Relaxed structures: Fm-3m CsF(100) on Fm-3m RbH(100)

1 cell of CsF(100) on 1 of RbH(100), with [01-1] along [011]; the film is strained by +0.2% and +0.2% in the plane and +0.2% along its normal. The learned potential PET-MAD placed the film on the substrate, for up to three pairs of terminations. DFT then relaxed up to 6 Å on each side of the interface, with the rest of the substrate held and the rest of the film rigid, and the same atoms of each slab alone.

The interface (7 Cs, 7 F, 7 H and 7 Rb atoms), relaxed in r2SCAN+rVV10:
28
Lattice="4.2148 0 0 0 4.2148 0 0 0 51.84" pbc="T T F"
Rb 4.214 4.213 6.52
H 2.102 2.103 6.593
H 4.213 0.002 9.485
Rb 2.117 2.116 9.499
Rb 0 0 12.48
H 2.107 2.107 12.48
H 0 0 15.46
Rb 2.107 2.107 15.46
Rb 0 0 18.44
H 2.107 2.107 18.44
H 0.036 0.011 21.423
Rb 2.143 2.119 21.403
H 2.177 2.12 24.335
Rb 0.073 0.012 24.42
F 0.106 0.009 27.294
Cs 2.214 2.116 27.384
Cs 0.122 0.007 30.327
F 2.229 2.114 30.359
F 0.133 0.014 33.316
Cs 2.24 2.121 33.316
Cs 0.133 0.014 36.297
F 2.24 2.121 36.297
F 0.133 0.014 39.278
Cs 2.24 2.121 39.278
Cs 0.14 0.022 42.267
F 2.239 2.129 42.334
F 0.128 0.014 45.17
Cs 2.238 2.123 45.279

The strained slab of Fm-3m CsF(100) alone (7 Cs and 7 F atoms), relaxed in r2SCAN+rVV10:
14
Lattice="4.2148 0 0 0 4.2148 0 0 0 32" pbc="T T F"
Cs 2.265 2.13 7.008
F 0.155 0.023 7.121
Cs 0.148 0.019 10.029
F 2.251 2.129 9.956
F 0.149 0.018 13.029
Cs 2.257 2.125 13.029
Cs 0.149 0.018 16.01
F 2.257 2.125 16.01
F 0.149 0.018 18.991
Cs 2.257 2.125 18.991
Cs 0.156 0.026 21.98
F 2.255 2.133 22.048
F 0.144 0.018 24.884
Cs 2.254 2.127 24.992
